Relaxed surfaces of GaSbSn (P63/mmc)

Miller indices refer to the conventional cell with roughly a = 4.4 Å, c = 21.8 Å. A slab's termination, or an adsorbate's site, needn't be the most stable one. Unless it was free, the lattice is the bulk crystal's, which may come from another functional.

A (10-13) slab (32 Ga, 32 Sb and 32 Sn atoms), relaxed in r2SCAN+rVV10 with the first 40 atoms held:
96
Lattice="8.8693 0 0 2.2173 24.6284 0 0 0 27.8574" pbc="T T F"
Sb 2.217 2.492 11.539
Sb 6.652 2.492 11.539
Sn 2.217 19.091 11.635
Sn 6.652 19.091 11.635
Ga 2.217 13.725 11.692
Ga 6.652 13.725 11.692
Ga 4.435 22.955 12.232
Ga 8.869 22.955 12.232
Sn 4.435 17.589 12.288
Sn 8.869 17.589 12.288
Sb 2.217 9.56 12.384
Sb 6.652 9.56 12.384
Sn 2.217 4.975 12.854
Sn 6.652 4.975 12.854
Sb 2.217 21.575 12.949
Sb 6.652 21.575 12.949
Ga 2.217 0.513 13.389
Ga 6.652 0.513 13.389
Ga 4.435 9.742 13.929
Ga 8.869 9.742 13.929
Sb 2.217 13.309 14.368
Sb 6.652 13.309 14.368
Sn 4.435 5.28 14.463
Sn 8.869 5.28 14.463
Sb 4.435 0.695 14.934
Sb 8.869 0.695 14.934
Sn 4.435 17.295 15.029
Sn 8.869 17.295 15.029
Ga 4.435 11.929 15.086
Ga 8.869 11.929 15.086
Ga 2.217 21.158 15.626
Ga 6.652 21.158 15.626
Sn 2.217 15.792 15.683
Sn 6.652 15.792 15.683
Sb 4.435 7.763 15.778
Sb 8.869 7.763 15.778
Sn 4.435 3.179 16.248
Sn 8.869 3.179 16.248
Sb 4.435 19.778 16.344
Sb 8.869 19.778 16.344
Sn 8.326 8.978 7.148
Sb 2.206 17.042 7.474
Sb 6.64 17.058 7.473
Sn 8.868 20.948 7.606
Sn 4.426 20.99 7.606
Sb 5.203 4.238 8.082
Sb 8.149 4.306 8.1
Sn 5.555 8.978 8.173
Ga 8.835 13.483 8.172
Ga 8.851 15.964 8.492
Ga 4.426 16.302 8.685
Sn 2.226 19.562 8.841
Sn 6.631 19.574 8.842
Sb 4.52 11.456 8.901
Sn 8.735 6.917 9.181
Sb 8.9 11.048 9.154
Sn 4.417 6.674 9.332
Ga 8.854 0.082 9.441
Ga 4.449 0.043 9.458
Sb 8.878 23.138 9.532
Sb 4.425 23.17 9.545
Ga 4.484 2.464 9.986
Ga 8.826 2.51 9.984
Ga 2.372 11.502 10.541
Ga 6.623 11.54 10.572
Sn 2.106 7.059 10.924
Sn 6.652 7.108 11.032
Sb 4.437 15.081 11.042
Sb 8.869 15.079 11.069
Ga 6.642 23.343 16.728
Ga 2.227 23.376 16.771
Ga 2.213 7.829 17.306
Ga 6.656 7.833 17.305
Sb 4.431 11.762 17.792
Sb 8.868 11.763 17.791
Ga 2.216 10.24 17.903
Ga 6.65 10.244 17.903
Sn 2.232 3.213 17.994
Sn 6.637 3.219 17.991
Sb 8.823 23.882 18.234
Sb 4.48 23.874 18.259
Sn 2.217 15.37 18.485
Sn 6.65 15.361 18.482
Ga 4.436 18.929 18.944
Ga 8.866 18.932 18.944
Sb 1.92 5.9 19.181
Ga 4.435 5.876 19.186
Sb 6.951 5.905 19.179
Ga 4.473 21.41 19.188
Ga 8.829 21.419 19.171
Sn 4.432 13.962 19.721
Sn 8.869 13.962 19.72
Sb 2.216 17.837 19.928
Sb 6.652 17.825 19.919
Sn 5.971 1.384 20.148
Sn 2.889 1.386 20.161

A (10-13) slab (16 Ga, 16 Sb and 16 Sn atoms), relaxed in r2SCAN+rVV10:
48
Lattice="4.4346 0 0 2.2173 24.6284 0 0 0 27.3175" pbc="T T F"
Sn 4.435 11.277 7.132
Sn 2.217 24.33 7.215
Sb 2.217 1.692 7.827
Sb 4.435 14.066 7.908
Sn 2.217 10.797 8.978
Ga 2.217 15.076 9.045
Sb 4.435 18.632 8.976
Ga 4.435 2.219 9.365
Sn 2.217 22.693 9.616
Sb 2.217 6.06 9.691
Ga 2.217 17.423 9.916
Ga 4.435 4.636 10.062
Sn 4.435 21.086 10.364
Sb 2.217 12.973 10.811
Ga 2.217 1.713 10.905
Sn 2.217 8.694 10.9
Sb 4.435 0.211 11.49
Ga 2.217 4.077 11.816
Ga 4.435 13.352 12.222
Sn 4.435 8.791 12.639
Sb 2.217 17.023 12.594
Ga 4.435 15.62 13.131
Sn 4.435 20.864 13.204
Sb 4.435 4.332 13.329
Sb 4.435 11.313 13.988
Sn 2.217 19.41 14.113
Ga 4.435 0.025 14.186
Sn 4.435 6.854 14.679
Sb 4.435 23.251 14.723
Ga 4.435 2.293 15.096
Ga 2.217 11.569 15.501
Sb 4.435 15.434 15.827
Sn 2.217 6.951 16.417
Ga 2.217 13.932 16.413
Sb 2.217 2.673 16.507
Sn 2.217 19.188 16.954
Ga 4.435 11.009 17.256
Ga 4.435 22.851 17.402
Sb 2.217 9.586 17.626
Sn 4.435 17.581 17.702
Ga 4.435 13.426 17.952
Ga 2.217 0.569 18.273
Sn 2.217 4.848 18.34
Sb 2.217 21.642 18.341
Sb 4.435 1.579 19.41
Sb 2.217 13.953 19.49
Sn 4.435 15.943 20.102
Sn 4.435 4.368 20.186

A (11-22) slab (20 Ga, 20 Sb and 20 Sn atoms), relaxed in r2SCAN+rVV10:
60
Lattice="7.681 0 0 0 22.2144 0 0 0 24.9395" pbc="T T F"
Sn 3.447 0.201 7.425
Sn 0.393 11.308 7.425
Sb 2.99 2.986 7.736
Sb 0.85 14.093 7.736
Sb 2.966 7.424 8.354
Sb 0.875 18.531 8.354
Sn 6.127 0.037 8.906
Ga 0.791 3.78 8.873
Sn 2.661 10.164 8.918
Sn 5.394 11.145 8.906
Ga 3.049 14.887 8.873
Sn 1.18 21.271 8.918
Ga 0.813 6.258 9.185
Ga 3.027 17.365 9.185
Sb 6.463 2.595 10.065
Ga 4.011 3.702 10.103
Sb 5.058 13.702 10.065
Ga 7.511 14.81 10.103
Ga 3.976 6.132 10.499
Ga 7.546 17.239 10.499
Sb 6.511 7.051 10.718
Sb 5.011 18.158 10.718
Sn 6.38 9.823 11.211
Sn 5.142 20.931 11.211
Sn 1.368 10.737 11.399
Sn 2.473 21.845 11.399
Sb 2.713 2.354 12.084
Sb 1.128 13.461 12.084
Ga 0.153 3.217 12.308
Ga 3.687 14.324 12.308
Ga 0.153 5.677 12.631
Ga 3.687 16.785 12.631
Sb 2.713 6.54 12.855
Sb 1.128 17.647 12.855
Sn 2.473 9.264 13.541
Sn 1.368 20.371 13.541
Sn 5.142 10.178 13.728
Sn 6.38 21.285 13.728
Sb 6.511 1.843 14.221
Sb 5.011 12.95 14.221
Ga 3.976 2.762 14.441
Ga 7.546 13.869 14.441
Ga 4.011 5.192 14.836
Ga 7.511 16.299 14.836
Sb 6.463 6.299 14.874
Sb 5.058 17.406 14.874
Ga 0.813 2.636 15.755
Ga 3.027 13.743 15.755
Sn 6.127 8.857 16.034
Sn 1.18 9.838 16.022
Sn 5.394 19.964 16.034
Sn 2.661 20.945 16.022
Ga 0.791 5.114 16.066
Ga 3.049 16.222 16.066
Sb 2.966 1.47 16.586
Sb 0.875 12.577 16.586
Sb 2.99 5.908 17.204
Sb 0.85 17.016 17.204
Sn 3.447 8.693 17.515
Sn 0.393 19.8 17.515

A (10-10) slab (12 Ga, 12 Sb and 12 Sn atoms), relaxed in r2SCAN+rVV10:
36
Lattice="4.4346 0 0 0 21.7673 0 0 0 25.8016" pbc="T T F"
Sn 2.217 0.093 7.902
Sn 2.217 10.791 7.902
Ga 0 4.214 8.282
Ga 0 6.67 8.282
Sb 2.217 2.868 8.71
Sb 2.217 8.016 8.71
Sn 0 11.565 9.576
Sb 0 14.351 9.59
Sb 0 18.3 9.59
Sn 0 21.086 9.576
Ga 2.217 15.073 10.905
Ga 2.217 17.578 10.905
Ga 2.217 4.192 11.135
Ga 2.217 6.692 11.135
Sn 0 0.453 12.178
Sn 0 10.43 12.178
Sb 0 3.267 12.368
Sb 0 7.617 12.368
Sb 2.217 14.151 13.433
Sb 2.217 18.5 13.433
Sn 2.217 11.337 13.624
Sn 2.217 21.314 13.624
Ga 0 15.076 14.667
Ga 0 17.575 14.667
Ga 0 4.19 14.897
Ga 0 6.694 14.897
Sn 2.217 0.682 16.225
Sb 2.217 3.467 16.211
Sb 2.217 7.417 16.211
Sn 2.217 10.202 16.225
Sb 0 13.751 17.091
Sb 0 18.899 17.091
Ga 2.217 15.098 17.519
Ga 2.217 17.553 17.519
Sn 0 10.977 17.9
Sn 0 21.674 17.9

A (21-30) slab (32 Ga, 32 Sb and 32 Sn atoms), relaxed in r2SCAN+rVV10:
96
Lattice="11.733 0 0 0 21.7673 0 0 0 25.8926" pbc="T T F"
Sn 5.39 11.348 7.556
Sn 5.39 21.303 7.556
Sb 2.717 3.258 7.728
Sb 2.717 7.625 7.728
Sb 4.843 14.135 7.932
Sb 4.843 18.516 7.932
Sn 2.852 0.526 8.278
Sn 2.852 10.357 8.278
Sn 9.826 0.169 8.353
Ga 0.393 4.21 8.417
Ga 0.393 6.673 8.417
Sn 9.826 10.715 8.353
Sb 10.083 2.877 9.338
Sb 10.083 8.007 9.338
Sb 0.775 14.326 9.312
Sb 0.775 18.325 9.312
Ga 6.711 15.096 9.384
Ga 6.711 17.554 9.384
Ga 7.85 4.214 9.466
Ga 7.85 6.67 9.466
Sn 0.584 11.544 9.53
Sn 0.584 21.107 9.53
Ga 3.273 15.07 9.937
Ga 3.273 17.581 9.937
Ga 3.373 4.206 10.161
Ga 3.373 6.678 10.161
Sn 5.715 0.302 10.324
Sn 5.715 10.582 10.324
Sb 5.8 3.125 10.657
Sb 5.8 7.758 10.657
Sn 8.444 11.325 10.805
Sn 8.444 21.326 10.805
Sb 8.435 14.12 11.107
Sb 8.435 18.531 11.107
Ga 10.979 15.085 11.361
Ga 10.979 17.566 11.361
Ga 10.936 4.189 11.608
Ga 10.936 6.695 11.608
Sn 1.676 0.471 11.899
Sn 1.676 10.413 11.899
Sb 1.718 3.288 12.1
Sb 1.718 7.595 12.1
Sb 4.154 14.239 12.359
Sb 4.154 18.411 12.359
Sn 4.22 11.43 12.558
Sn 4.22 21.221 12.558
Ga 6.671 15.08 12.934
Ga 6.671 17.571 12.934
Ga 6.738 4.197 12.958
Ga 6.738 6.687 12.958
Sn 9.189 0.547 13.335
Sn 9.189 10.337 13.335
Sb 9.255 3.356 13.534
Sb 9.255 7.528 13.534
Sb 11.691 14.172 13.792
Sb 11.691 18.479 13.792
Sn 0 11.355 13.993
Sn 0 21.296 13.993
Ga 2.474 15.072 14.284
Ga 2.474 17.578 14.284
Ga 2.43 4.202 14.531
Ga 2.43 6.682 14.531
Sb 4.974 3.237 14.785
Sb 4.974 7.647 14.785
Sn 4.965 0.441 15.088
Sn 4.965 10.443 15.088
Sb 7.609 14.009 15.236
Sb 7.609 18.642 15.236
Sn 7.694 11.185 15.569
Sn 7.694 21.466 15.569
Ga 10.036 15.09 15.732
Ga 10.036 17.561 15.732
Ga 10.136 4.187 15.956
Ga 10.136 6.697 15.956
Sn 1.092 0.66 16.362
Sn 1.092 10.223 16.362
Ga 5.559 15.097 16.427
Ga 5.559 17.553 16.427
Ga 6.698 4.213 16.509
Ga 6.698 6.671 16.509
Sb 0.901 3.442 16.58
Sb 0.901 7.441 16.58
Sb 3.326 13.76 16.554
Sb 3.326 18.891 16.554
Sn 3.583 11.052 17.539
Ga 1.284 15.094 17.475
Ga 1.284 17.557 17.475
Sn 3.583 21.599 17.539
Sn 10.557 11.41 17.615
Sn 10.557 21.241 17.615
Sb 8.566 3.251 17.961
Sb 8.566 7.633 17.961
Sb 10.692 14.142 18.165
Sb 10.692 18.509 18.165
Sn 8.019 0.464 18.337
Sn 8.019 10.42 18.337

A (11-21) slab (20 Ga, 20 Sb and 20 Sn atoms), relaxed in r2SCAN+rVV10:
60
Lattice="7.681 0 0 3.8405 21.8799 0 0 0 25.206" pbc="T T F"
Sn 8.078 10.857 7.394
Sn 2.183 0.099 7.482
Sb 8.571 13.66 7.525
Sb 8.568 18.08 7.784
Sb 2.829 2.773 8.318
Sn 8.372 20.77 8.464
Ga 3.065 14.555 8.625
Sb 2.89 7.142 8.72
Ga 3.043 17.042 8.812
Sn 5.4 10.851 8.929
Sn 2.653 9.924 9.052
Ga 0.703 3.659 9.433
Ga 8.399 6.117 9.674
Ga 7.555 14.545 9.822
Sb 5.09 13.491 9.888
Ga 7.549 16.987 10.046
Sn 5.299 20.798 10.056
Sb 5.052 17.985 10.225
Sn 10.273 21.6 10.382
Sb 6.392 2.517 10.705
Ga 3.854 3.497 10.71
Ga 3.9 5.97 10.935
Sb 6.418 6.966 11.137
Sn 6.36 9.766 11.364
Sn 9.041 10.673 11.477
Sb 8.855 13.448 11.946
Ga 3.736 14.331 12.072
Ga 3.758 16.81 12.293
Sb 8.851 17.662 12.318
Sn 8.992 20.46 12.64
Sn 6.37 21.502 12.566
Sb 2.671 2.42 12.888
Ga 7.764 3.272 12.913
Ga 7.785 5.751 13.134
Sb 2.667 6.634 13.26
Sn 2.481 9.41 13.729
Sn 5.161 10.316 13.842
Sb 5.103 13.116 14.069
Ga 7.622 14.112 14.271
Ga 7.667 16.585 14.496
Sb 5.129 17.566 14.501
Sn 5.089 20.362 14.824
Sb 6.469 2.097 14.981
Sn 10.064 21.164 15.15
Ga 3.972 3.095 15.16
Sb 6.431 6.592 15.318
Ga 3.966 5.537 15.384
Ga 3.123 13.966 15.531
Ga 3.137 16.423 15.773
Sn 8.868 10.159 16.154
Sn 6.122 9.231 16.277
Ga 0.797 3.04 16.394
Sb 8.631 12.941 16.486
Ga 8.456 5.527 16.581
Sn 6.99 21.192 16.742
Sb 8.693 17.309 16.888
Sb 2.953 2.002 17.422
Sb 2.951 6.423 17.681
Sn 9.339 19.983 17.724
Sn 3.444 9.225 17.812

A (11-20) slab (20 Ga, 20 Sb and 20 Sn atoms), relaxed in r2SCAN+rVV10:
60
Lattice="7.681 0 0 0 21.7673 0 0 0 23.1493" pbc="T T F"
Sn 5.49 11.365 6.34
Sn 5.481 21.288 6.395
Sb 4.884 14.111 6.934
Sb 4.894 18.525 6.923
Sb 2.851 3.327 7.027
Sb 2.842 7.564 7.027
Sn 3.063 0.572 7.391
Sn 3.122 10.305 7.449
Ga 7 15.092 7.986
Ga 7.009 17.554 8.002
Ga 0.672 4.205 8.131
Ga 0.665 6.689 8.154
Sn 6.185 10.52 9.045
Sn 6.095 0.381 9.109
Ga 3.863 15.087 9.237
Ga 3.862 17.568 9.223
Sn 1.148 21.357 9.205
Sn 1.229 11.301 9.288
Ga 3.877 4.219 9.367
Ga 3.881 6.679 9.367
Sb 1.322 14.109 9.355
Sb 1.319 18.555 9.383
Sb 6.358 3.173 9.455
Sb 6.36 7.73 9.49
Sn 5.123 11.447 11.479
Sb 5.04 14.264 11.541
Ga 7.643 15.082 11.488
Ga 7.667 17.58 11.533
Sb 5.053 18.388 11.517
Sn 5.023 21.2 11.539
Sn 2.411 0.52 11.558
Sb 2.611 3.337 11.588
Ga 0.022 4.197 11.574
Ga 7.68 6.694 11.62
Sb 2.589 7.551 11.568
Sn 2.515 10.365 11.627
Sb 1.291 14.058 13.624
Sb 6.337 3.172 13.683
Sb 1.298 18.553 13.693
Ga 3.87 4.267 13.811
Ga 3.787 6.737 13.84
Sb 6.334 7.674 13.75
Sn 6.423 10.488 13.809
Ga 3.76 15.15 13.768
Ga 3.853 17.619 13.809
Sn 1.124 21.355 13.898
Sn 6.072 0.374 13.982
Sn 1.461 11.274 14.067
Ga 6.951 15.05 14.94
Ga 0.662 4.163 15.025
Ga 6.981 17.516 15.036
Ga 0.64 6.636 15.108
Sn 3.057 0.545 15.704
Sn 4.521 11.453 15.653
Sb 2.848 3.287 16.125
Sb 4.785 14.182 16.095
Sb 4.882 18.483 16.138
Sb 2.758 7.612 16.166
Sn 5.471 21.245 16.694
Sn 2.161 10.367 16.755

A (11-26) slab (24 Ga, 24 Sb and 24 Sn atoms), relaxed in r2SCAN+rVV10:
72
Lattice="7.681 0 0 0 25.511 0 0 0 24.3416" pbc="T T F"
Sn 5.728 11.255 6.523
Sn 5.794 24.011 6.523
Sb 6.271 1.273 7.23
Sb 5.251 14.028 7.23
Sb 2.758 6.35 7.334
Sb 1.082 19.105 7.334
Sn 0.525 10.735 7.915
Sn 3.316 23.49 7.915
Ga 0.473 5.831 8.233
Ga 3.368 18.586 8.233
Ga 4.084 2.1 8.377
Ga 7.437 14.856 8.377
Sn 2.648 8.946 8.755
Sn 1.192 21.701 8.755
Ga 3.628 4.447 9.066
Ga 0.213 17.202 9.066
Sb 2.357 0.308 9.241
Sn 5.397 9.981 9.194
Sb 1.483 13.064 9.241
Sn 6.124 22.737 9.194
Ga 7.461 1.207 9.632
Ga 4.061 13.963 9.632
Sb 6.196 5.273 9.739
Sb 5.326 18.028 9.739
Sn 6.387 7.888 10.913
Sn 5.135 20.644 10.913
Ga 7.667 3.304 10.958
Ga 3.854 16.06 10.958
Sb 5.233 12.069 11.102
Sb 6.288 24.824 11.102
Sn 1.424 8.524 11.291
Sn 2.417 21.28 11.291
Ga 3.756 0.114 11.543
Sb 2.473 4.202 11.487
Ga 0.084 12.87 11.543
Sb 1.367 16.957 11.487
Ga 3.756 2.234 12.798
Ga 0.084 14.99 12.798
Sb 1.367 10.902 12.854
Sb 2.473 23.657 12.854
Sn 2.417 6.58 13.051
Sn 1.424 19.335 13.051
Sb 6.288 3.035 13.24
Sb 5.233 15.791 13.24
Sn 5.135 7.216 13.428
Ga 3.854 11.8 13.384
Sn 6.387 19.971 13.428
Ga 7.667 24.555 13.384
Sb 5.326 9.831 14.602
Sb 6.196 22.587 14.602
Ga 7.461 1.141 14.709
Ga 4.061 13.897 14.709
Sb 2.357 2.04 15.101
Sn 6.124 5.123 15.147
Sb 1.483 14.796 15.101
Sn 5.397 17.878 15.147
Ga 0.213 10.657 15.275
Ga 3.628 23.413 15.275
Sn 1.192 6.158 15.586
Sn 2.648 18.914 15.586
Ga 4.084 0.248 15.964
Ga 7.437 13.004 15.964
Ga 3.368 9.273 16.109
Ga 0.473 22.029 16.109
Sn 3.316 4.369 16.426
Sn 0.525 17.125 16.426
Sb 1.082 8.754 17.008
Sb 2.758 21.51 17.008
Sb 6.271 1.076 17.111
Sb 5.251 13.831 17.111
Sn 5.794 3.849 17.818
Sn 5.728 16.604 17.818

A (0001) slab (8 Ga, 8 Sb and 8 Sn atoms), relaxed in r2SCAN+rVV10 with the first 14 atoms held:
24
Lattice="4.4346 0 0 0 7.681 0 0 0 36.0473" pbc="T T F"
Ga 0 0 11.856
Ga 2.217 3.841 11.856
Ga 0 0 14.33
Ga 2.217 3.841 14.33
Sb 2.217 1.28 15.213
Sb 0 5.121 15.213
Sn 2.217 1.28 18.024
Sn 0 5.121 18.024
Sn 0 2.56 19.046
Sn 2.217 6.401 19.046
Sb 0 2.56 21.856
Sb 2.217 6.401 21.856
Ga 0 0 22.74
Ga 2.217 3.841 22.74
Sn 2.217 1.765 8.099
Sn 0 3.838 8.088
Sn 2.217 5.788 8.408
Sb 2.217 1.307 10.926
Sb 0 5.087 10.855
Ga 0 0.264 25.123
Ga 2.217 3.711 25.276
Sb 2.217 6.462 26.168
Sb 0 2.617 26.444
Sn 0 7.638 27.979

A (11-23) slab (20 Ga, 20 Sb and 20 Sn atoms), relaxed in r2SCAN+rVV10:
60
Lattice="7.681 0 0 3.8405 22.761 0 0 0 24.7033" pbc="T T F"
Sn 6.198 20.497 7.519
Sb 9.701 16.623 7.639
Sb 6.733 5.229 7.915
Sb 4.818 12.397 8.124
Sn 4.517 9.624 8.342
Sn 8.587 19.094 8.293
Ga 5.279 1.437 8.528
Sb 2.726 0.319 8.835
Ga 4.72 3.895 8.937
Sn 6.665 7.873 8.862
Sn 1.634 9.063 8.874
Ga 7.218 13.06 8.967
Sb 4.748 16.309 9.093
Ga 7.74 15.495 9.187
Ga 7.815 1.364 9.307
Sn 5.253 18.989 9.811
Ga 7.821 3.797 9.914
Sb 8.918 11.523 10.284
Sn 10.343 20.03 10.274
Sb 2.641 4.711 10.352
Ga 3.708 12.578 10.59
Sn 2.53 7.463 11.083
Ga 3.739 14.967 11.18
Sb 10.297 22.684 11.198
Ga 3.828 0.756 11.29
Sn 5.182 8.38 11.384
Sb 8.896 15.773 11.613
Ga 3.933 3.112 12.086
Sb 6.516 3.947 12.302
Sn 9.035 18.505 12.298
Sb 5.006 11.037 12.402
Sn 6.327 19.241 12.405
Ga 7.589 11.873 12.617
Sb 6.466 21.973 13.09
Sn 6.339 6.604 13.319
Ga 7.694 14.229 13.414
Ga 0.102 0.018 13.524
Sb 5.065 15.062 13.505
Sn 1.31 7.522 13.62
Ga 7.813 2.407 14.114
Sb 2.604 3.462 14.42
Sb 8.88 10.273 14.352
Sn 5.019 17.716 14.429
Ga 3.701 11.188 14.789
Sn 10.109 18.757 14.893
Ga 3.707 13.621 15.397
Ga 7.622 22.251 15.517
Sb 10.614 21.437 15.61
Ga 4.304 1.925 15.736
Sn 2.207 5.922 15.83
Sn 4.857 7.112 15.841
Ga 6.801 11.089 15.767
Sb 8.796 14.665 15.868
Ga 6.243 13.547 16.175
Sn 7.004 5.361 16.361
Sn 6.775 18.652 16.411
Sb 6.704 2.588 16.579
Sb 4.789 9.756 16.788
Sb 5.661 21.123 17.064
Sn 9.164 17.248 17.184
